Relaxed crystal structures

BaNi3V2O8(OH)2 (R-3m), relaxed in r2SCAN+U+rVV10:
{"group": "R-3m", "cell": {"a": 5.838, "c": 20.924}, "sites": [["Ba", "3a", 0, 0, 0], ["Ni", "9d", 0.5, 0, 0.5], ["V", "6c", 0, 0, 0.4151], ["O", "6c", 0, 0, 0.2126], ["O", "6c", 0, 0, 0.3356], ["O", "18h", 0.1638, 0.8362, 0.5594], ["H", "6c", 0, 0, 0.2598]]}

VO(OH) (Pmn21), relaxed in r2SCAN+U+rVV10:
{"group": "Pmn2_1", "cell": {"a": 2.982, "b": 4.423, "c": 4.974}, "sites": [["V", "2a", 0, 0.2254, 0], ["O", "2a", 0, 0.4898, 0.3554], ["O", "2a", 0, 0.009, 0.652], ["H", "2a", 0, 0.3097, 0.4799]]}

VO(OH) (Cmc21), relaxed in r2SCAN+U+rVV10:
{"group": "Cmc2_1", "cell": {"a": 3.051, "b": 12.454, "c": 3.885}, "sites": [["V", "4a", 0, 0.6784, 0.25], ["O", "4a", 0, 0.2901, 0.2469], ["O", "4a", 0, 0.0726, 0.2434], ["H", "4a", 0, 0.017, 0.4264]]}

V(OH)3 (Cc), relaxed in r2SCAN+U+rVV10:
{"group": "Cc", "cell": {"a": 8.438, "b": 5.291, "c": 5.291, "beta": 118.81}, "sites": [["V", "4a", 0, 0.2445, 0], ["O", "4a", 0.0651, 0.1024, 0.7147], ["O", "4a", 0.2448, 0.3703, 0.2751], ["O", "4a", 0.4274, 0.0832, 0.7782], ["H", "4a", 0.0147, 0.2254, 0.551], ["H", "4a", 0.2378, 0.4546, 0.8221], ["H", "4a", 0.2987, 0.0976, 0.7162]]}

Al(OH)3 (R3c), relaxed in r2SCAN+U+rVV10:
{"group": "R3c", "cell": {"a": 5.021, "c": 12.981}, "sites": [["Al", "6a", 0, 0, 0], ["O", "18b", 0.3771, -0.0011, 0.2534], ["H", "18b", 0.2094, -0.1139, 0.302]]}

AlV(OH)6 (P1), relaxed in r2SCAN+U+rVV10:
{"group": "P1", "cell": {"a": 4.939, "b": 4.951, "c": 5.162, "alpha": 65.21, "beta": 65.48, "gamma": 62.93}, "sites": [["Al", "1a", 0, 0, 0], ["V", "1a", 0.5063, 0.4896, 0.5016], ["O", "1a", 0.1236, 0.3688, 0.7474], ["O", "1a", 0.2273, 0.907, 0.2624], ["O", "1a", 0.3909, 0.7451, 0.7764], ["O", "1a", 0.6219, 0.2601, 0.2082], ["O", "1a", 0.7843, 0.0889, 0.7259], ["O", "1a", 0.8919, 0.631, 0.2375], ["H", "1a", 0.0186, 0.4541, 0.5915], ["H", "1a", 0.3406, 0.0482, 0.2098], ["H", "1a", 0.5174, 0.4305, 0.0567], ["H", "1a", 0.548, 0.833, 0.7422], ["H", "1a", 0.9521, 0.0078, 0.5592], ["H", "1a", 0.9633, 0.5247, 0.0866]]}

VO(OH)2 (Imm2), relaxed in r2SCAN+U+rVV10:
{"group": "Imm2", "cell": {"a": 8.686, "b": 5.984, "c": 3.84}, "sites": [["V", "2a", 0, 0, 0.085], ["V", "2b", 0, 0.5, 0.9195], ["O", "2a", 0, 0, 0.5078], ["O", "2b", 0, 0.5, 0.4951], ["O", "8e", 0.1491, 0.25, -0.0026], ["H", "8e", 0.2261, 0.2649, 0.1898]]}

LiV(OH)6 (R3), relaxed in r2SCAN+U+rVV10:
{"group": "R3", "cell": {"a": 5.184, "c": 13.38}, "sites": [["V", "3a", 0, 0, 0], ["Li", "3a", 0, 0, 0.4872], ["O", "9b", 0.3633, 0.0306, 0.2608], ["O", "9b", 0.029, 0.6413, 0.7522], ["H", "9b", 0.2016, 0.8849, 0.3029], ["H", "9b", 0.1267, 0.783, 0.8066]]}

GaV(OH)6 (P1), relaxed in r2SCAN+U+rVV10:
{"group": "P1", "cell": {"a": 4.952, "b": 5.019, "c": 5.248, "alpha": 65.21, "beta": 65.58, "gamma": 62.86}, "sites": [["Ga", "1a", 0, 0, 0], ["V", "1a", 0.5116, 0.492, 0.4957], ["O", "1a", 0.1207, 0.385, 0.7423], ["O", "1a", 0.2337, 0.9014, 0.2728], ["O", "1a", 0.4012, 0.7386, 0.7789], ["O", "1a", 0.6044, 0.2555, 0.2113], ["O", "1a", 0.7787, 0.0988, 0.7123], ["O", "1a", 0.8872, 0.6194, 0.2303], ["H", "1a", 0.0236, 0.4457, 0.5889], ["H", "1a", 0.333, 0.0506, 0.2314], ["H", "1a", 0.5206, 0.4319, 0.0524], ["H", "1a", 0.5471, 0.8428, 0.7324], ["H", "1a", 0.9457, 0.0021, 0.5578], ["H", "1a", 0.9575, 0.5278, 0.0718]]}

MgV(OH)6 (R3), relaxed in r2SCAN+U+rVV10:
{"group": "R3", "cell": {"a": 5.224, "c": 13.408}, "sites": [["V", "3a", 0, 0, 0], ["Mg", "3a", 0, 0, 0.4986], ["O", "9b", 0.3652, 0.0123, 0.2577], ["O", "9b", 0.0165, 0.6403, 0.7516], ["H", "9b", 0.2134, 0.8891, 0.3064], ["H", "9b", 0.1238, 0.7837, 0.8042]]}

NiV(OH)6 (R3), relaxed in r2SCAN+U+rVV10:
{"group": "R3", "cell": {"a": 5.187, "c": 13.281}, "sites": [["V", "3a", 0, 0, 0], ["Ni", "3a", 0, 0, 0.4994], ["O", "9b", 0.3608, 0.0113, 0.2567], ["O", "9b", 0.0146, 0.6435, 0.7518], ["H", "9b", 0.2092, 0.8867, 0.3062], ["H", "9b", 0.1228, 0.7854, 0.8056]]}

NiTi(OH)6 (R3), relaxed in r2SCAN+U+rVV10:
{"group": "R3", "cell": {"a": 5.233, "c": 13.534}, "sites": [["Ti", "3a", 0, 0, 0], ["Ni", "3a", 0, 0, 0.4991], ["O", "9b", 0.3627, 0.0099, 0.2547], ["O", "9b", 0.0145, 0.6393, 0.7524], ["H", "9b", 0.2014, 0.8896, 0.2999], ["H", "9b", 0.1185, 0.7896, 0.8028]]}

NiV(OH)6 (P1), relaxed in r2SCAN+U+rVV10:
{"group": "P1", "cell": {"a": 4.919, "b": 4.969, "c": 5.187, "alpha": 65.78, "beta": 66.51, "gamma": 63.04}, "sites": [["Ni", "1a", 0, 0, 0], ["V", "1a", 0.4875, 0.5091, 0.5005], ["O", "1a", 0.1011, 0.7623, 0.6915], ["O", "1a", 0.2735, 0.5823, 0.2182], ["O", "1a", 0.3963, 0.124, 0.7327], ["O", "1a", 0.609, 0.878, 0.2456], ["O", "1a", 0.726, 0.4192, 0.762], ["O", "1a", 0.8895, 0.2511, 0.2804], ["H", "1a", 0.0107, 0.9538, 0.5369], ["H", "1a", 0.0383, 0.3573, 0.2297], ["H", "1a", 0.4465, 0.5109, 0.0526], ["H", "1a", 0.4492, 0.0305, 0.5779], ["H", "1a", 0.5244, 0.9472, 0.078], ["H", "1a", 0.8413, 0.5581, 0.7133]]}

Na3VO4·3H2O (R3), relaxed in r2SCAN+U+rVV10:
{"group": "R3", "cell": {"a": 8.377, "c": 7.677}, "sites": [["V", "3a", 0, 0, 0], ["O", "3a", 0, 0, 0.2208], ["O", "9b", 0.1359, 0.2183, 0.9151], ["Na", "9b", 0.213, 0.2326, 0.4126], ["O", "9b", 0.2319, 0.0231, 0.6065], ["H", "9b", 0.1661, 0.9621, 0.7159], ["H", "9b", 0.3273, 0.987, 0.597]]}

NiVO(OH)4·H2O (P1), relaxed in PBEsol:
{"group": "P1", "cell": {"a": 4.843, "b": 4.916, "c": 5.114, "alpha": 65.92, "beta": 68.09, "gamma": 65.29}, "sites": [["Ni", "1a", 0, 0, 0], ["V", "1a", 0.438, 0.5458, 0.5321], ["O", "1a", 0.1013, 0.7564, 0.7184], ["O", "1a", 0.2649, 0.5766, 0.2279], ["O", "1a", 0.3922, 0.1257, 0.7432], ["O", "1a", 0.6103, 0.872, 0.2438], ["O", "1a", 0.7178, 0.427, 0.7787], ["O", "1a", 0.9103, 0.2446, 0.2917], ["H", "1a", -0.0284, 1.0615, 0.4684], ["H", "1a", 0.049, 0.3754, 0.2493], ["H", "1a", 0.4471, 0.5128, 0.0609], ["H", "1a", 0.4559, 0.0324, 0.5826], ["H", "1a", 0.52, 0.9534, 0.069], ["H", "1a", 0.8404, 0.567, 0.7319]]}

AlV(OH)6 (P1), relaxed in PBEsol:
{"group": "P1", "cell": {"a": 4.836, "b": 4.914, "c": 5.104, "alpha": 65.9, "beta": 66.72, "gamma": 63.82}, "sites": [["Al", "1a", 0, 0, 0], ["V", "1a", 0.5104, 0.4906, 0.4984], ["O", "1a", 0.1222, 0.3744, 0.7482], ["O", "1a", 0.2298, 0.9099, 0.2718], ["O", "1a", 0.3966, 0.7435, 0.785], ["O", "1a", 0.6116, 0.2538, 0.2049], ["O", "1a", 0.7852, 0.0921, 0.7124], ["O", "1a", 0.8873, 0.6291, 0.2293], ["H", "1a", 0.016, 0.4492, 0.5879], ["H", "1a", 0.3461, 0.0536, 0.2325], ["H", "1a", 0.5209, 0.4408, 0.0427], ["H", "1a", 0.5484, 0.8516, 0.7403], ["H", "1a", 0.959, 0.0046, 0.5436], ["H", "1a", 0.959, 0.5265, 0.0696]]}
